Relaxed crystal structures

BaHgS2 (I4/mcm), relaxed in PBEsol:
{"group": "I4/mcm", "cell": {"a": 7.346, "c": 7.178}, "sites": [["Ba", "4a", 0, 0, 0.25], ["Hg", "4b", 0, 0.5, 0.25], ["S", "8h", 0.1805, 0.6805, 0]]}

AuSbS2 (C2/c), relaxed in r2SCAN:
{"group": "C2/c", "cell": {"a": 15.136, "b": 4.698, "c": 12.316, "beta": 87.27}, "sites": [["Au", "4e", 0, 0.1832, 0.25], ["Au", "4b", 0, 0.5, 0], ["Sb", "8f", 0.2865, 0.9881, 0.6327], ["S", "8f", 0.1736, 0.355, 0.6844], ["S", "8f", 0.0852, 0.1777, 0.4]]}

TlAsS2 (P-1), relaxed in r2SCAN:
{"group": "P-1", "cell": {"a": 6.073, "b": 6.287, "c": 6.72, "alpha": 116.44, "beta": 102.34, "gamma": 93.09}, "sites": [["Tl", "2i", 0.8262, 0.1185, 0.2865], ["As", "2i", 0.3997, 0.5604, 0.2293], ["S", "2i", 0.7618, 0.5451, 0.1611], ["S", "2i", 0.315, 0.2202, 0.2353]]}

BiAuS2 (C2/c), relaxed in r2SCAN:
{"group": "C2/c", "cell": {"a": 18.192, "b": 4.356, "c": 11.357, "beta": 82.05}, "sites": [["Au", "4e", 0, 0.2003, 0.25], ["Au", "4b", 0, 0.5, 0], ["Bi", "8f", 0.3105, 0.9138, 0.6262], ["S", "8f", 0.2026, 0.3255, 0.6467], ["S", "8f", 0.0814, 0.1734, 0.3867]]}

CsBiS2 (C2/c), relaxed in r2SCAN:
{"group": "C2/c", "cell": {"a": 9.368, "b": 10.444, "c": 7.199, "beta": 119.77}, "sites": [["Cs", "4e", 0, 0.1415, 0.25], ["Bi", "4e", 0, 0.5726, 0.25], ["S", "8f", 0.1942, 0.4225, 0.2066]]}

AuSbS2 (P3121), relaxed in r2SCAN:
{"group": "P3_121", "cell": {"a": 4.23, "c": 18.691}, "sites": [["Au", "3a", 0.4613, 0, "1/3"], ["Sb", "3b", 0.2021, 0, "5/6"], ["S", "6c", 0.2424, 0.5647, 0.4221]]}

AuSbS2 (P21/c), relaxed in r2SCAN:
{"group": "P2_1/c", "cell": {"a": 6.096, "b": 4.475, "c": 16.835, "beta": 95.54}, "sites": [["Au", "2a", 0, 0, 0], ["Au", "2b", 0.5, 0, 0], ["Sb", "4e", 0.2756, 0.8814, 0.1966], ["S", "4e", 0.333, 0.253, 0.3071], ["S", "4e", 0.2719, 0.2417, 0.0814]]}

AuSbS2 (P21/c), relaxed in r2SCAN:
{"group": "P2_1/c", "cell": {"a": 7.102, "b": 9.042, "c": 6.747, "beta": 96.75}, "sites": [["Au", "4e", 0.0824, 0.2297, 0.4122], ["Sb", "4e", 0.41, 0.648, 0.8124], ["S", "4e", 0.22, 0.6431, 0.1631], ["S", "4e", 0.3783, 0.1728, 0.9931]]}
